Relaxed structures: P63/mmc BN(0001) on Fd-3m Si(111)

9 cells of BN(0001) on 4 of Si(111), with [2-1-10] along [10-1]; the film is strained by +2.3% and +2.3% in the plane and +0.4% along its normal. The learned potential PET-MAD placed the film on the substrate, for up to three pairs of terminations. DFT then relaxed up to 6 Å on each side of the interface, with the rest of the substrate held and the rest of the film rigid, and the same atoms of each slab alone.

The strained slab of P63/mmc BN(0001) alone (54 B and 54 N atoms), relaxed in r2SCAN+rVV10:
108
Lattice="7.6806 0 0 -3.8403 6.6516 0 0 0 30.24" pbc="T T F"
B 0.647 1.1 6.732
B 3.208 1.1 6.733
B 5.768 1.1 6.733
N -0.633 1.839 6.732
N 1.927 1.84 6.731
N 4.487 1.839 6.731
B -0.632 3.317 6.733
B 1.928 3.318 6.733
B 4.488 3.317 6.733
N -1.913 4.056 6.731
N 0.647 4.056 6.731
N 3.207 4.057 6.731
B -1.913 5.534 6.733
B 0.648 5.534 6.732
B 3.208 5.535 6.733
N -3.193 6.274 6.731
N -0.633 6.274 6.731
N 1.927 6.274 6.731
N 0.643 1.097 10.101
N 3.203 1.097 10.102
N 5.763 1.097 10.102
B -0.637 1.836 10.101
B 1.923 1.836 10.099
B 4.484 1.836 10.101
N -0.637 3.314 10.101
N 1.924 3.314 10.101
N 4.483 3.314 10.101
B -1.917 4.054 10.1
B 0.643 4.053 10.101
B 3.204 4.054 10.1
N -1.917 5.532 10.101
N 0.643 5.531 10.101
N 3.203 5.532 10.101
B -3.197 6.271 10.1
B -0.637 6.271 10.101
B 1.923 6.27 10.101
B 0.633 1.102 13.496
B 3.194 1.102 13.496
B 5.754 1.102 13.496
N -0.647 1.841 13.496
N 1.913 1.841 13.496
N 4.474 1.841 13.496
B -0.647 3.32 13.496
B 1.914 3.32 13.496
B 4.474 3.32 13.496
N -1.927 4.059 13.496
N 0.633 4.059 13.496
N 3.194 4.059 13.496
B -1.927 5.537 13.496
B 0.633 5.537 13.496
B 3.194 5.537 13.496
N -3.207 6.276 13.496
N -0.647 6.276 13.496
N 1.914 6.276 13.496
N 0.633 1.102 16.746
N 3.194 1.102 16.746
N 5.754 1.102 16.746
B -0.647 1.841 16.746
B 1.913 1.841 16.746
B 4.474 1.841 16.746
N -0.647 3.32 16.746
N 1.914 3.32 16.746
N 4.474 3.32 16.746
B -1.927 4.059 16.746
B 0.633 4.059 16.746
B 3.194 4.059 16.746
N -1.927 5.537 16.746
N 0.633 5.537 16.746
N 3.194 5.537 16.746
B -3.207 6.276 16.746
B -0.647 6.276 16.746
B 1.914 6.276 16.746
B 0.633 1.099 20.14
B 3.193 1.099 20.14
B 5.753 1.099 20.14
N -0.648 1.838 20.139
N 1.912 1.838 20.139
N 4.473 1.838 20.139
B -0.648 3.316 20.14
B 1.913 3.316 20.14
B 4.473 3.316 20.14
N -1.928 4.055 20.139
N 0.632 4.055 20.139
N 3.192 4.055 20.139
B -1.928 5.533 20.14
B 0.633 5.533 20.14
B 3.193 5.533 20.14
N -3.208 6.272 20.139
N -0.648 6.272 20.139
N 1.912 6.272 20.139
N 0.647 1.103 23.509
N 3.207 1.103 23.509
N 5.767 1.103 23.509
B -0.633 1.842 23.508
B 1.927 1.842 23.508
B 4.487 1.842 23.508
N -0.633 3.32 23.509
N 1.927 3.32 23.509
N 4.487 3.32 23.509
B -1.913 4.059 23.508
B 0.647 4.059 23.508
B 3.207 4.059 23.508
N -1.913 5.537 23.509
N 0.647 5.537 23.509
N 3.207 5.537 23.509
B -3.193 6.277 23.508
B -0.633 6.277 23.508
B 1.927 6.277 23.508
